Relaxed structures from a DFT study of gaseous Co(NH2)(chd); name: amido(1,3-cyclohexadiene)cobalt

They can include metastable forms and fragments. An ion may have rearranged or come apart. Learned potentials proposed many of the starting structures.

The neutral form of Co(NH2)(chd) (6 C, 1 Co, 10 H and 1 N atoms, triplet), relaxed in ωB97X-D3(BJ):
18
pbc="F F F"
Co -0.12 -1.108 0.773
N 0.301 -2.73 0.044
H 0.924 -3.407 0.464
H 0.152 -2.985 -0.921
C 1.098 1.152 -0.456
C -0.033 0.647 -1.382
C -1.279 0.221 -0.624
C -1.497 0.533 0.705
C -0.358 0.764 1.571
C 0.917 0.724 0.994
H 2.075 0.809 -0.829
H 1.128 2.257 -0.476
H 0.317 -0.202 -1.991
H -0.31 1.439 -2.099
H -2.12 -0.143 -1.221
H -2.488 0.394 1.148
H -0.497 0.831 2.654
H 1.791 0.804 1.647

The cation of Co(NH2)(chd) (6 C, 1 Co, 10 H and 1 N atoms, charge +1, quartet), relaxed in ωB97X-D3(BJ):
18
pbc="F F F"
Co 0.551 0.637 1.143
N 0.104 0.646 2.869
H -0.479 -0.036 3.34
H 0.422 1.328 3.55
C -1.127 -0.912 -0.964
C 0.184 -1.407 -0.345
C 1.368 -0.518 -0.686
C 1.19 0.799 -0.994
C -0.166 1.395 -0.921
C -1.257 0.586 -0.855
H -1.985 -1.416 -0.499
H -1.167 -1.164 -2.04
H 0.403 -2.445 -0.638
H 0.074 -1.488 0.769
H 2.373 -0.952 -0.686
H 2.04 1.432 -1.266
H -0.273 2.483 -0.96
H -2.256 1.032 -0.817

The anion of Co(NH2)(chd) (6 C, 1 Co, 10 H and 1 N atoms, charge -1, quartet), relaxed in ωB97X-D3(BJ):
18
pbc="F F F"
Co 0.516 -1.168 -0.156
N 1.419 -2.865 -0.303
H 1.783 -3.258 -1.162
H 1.826 -3.383 0.465
C -1.465 0.938 -0.707
C -1.508 0.729 0.83
C -0.194 0.138 1.349
C 1.024 0.735 0.824
C 1.063 0.924 -0.56
C -0.121 0.494 -1.291
H -2.284 0.376 -1.194
H -1.656 2.011 -0.932
H -2.347 0.062 1.105
H -1.722 1.705 1.322
H -0.194 -0.079 2.427
H 1.926 0.863 1.437
H 1.995 1.205 -1.067
H -0.06 0.574 -2.386
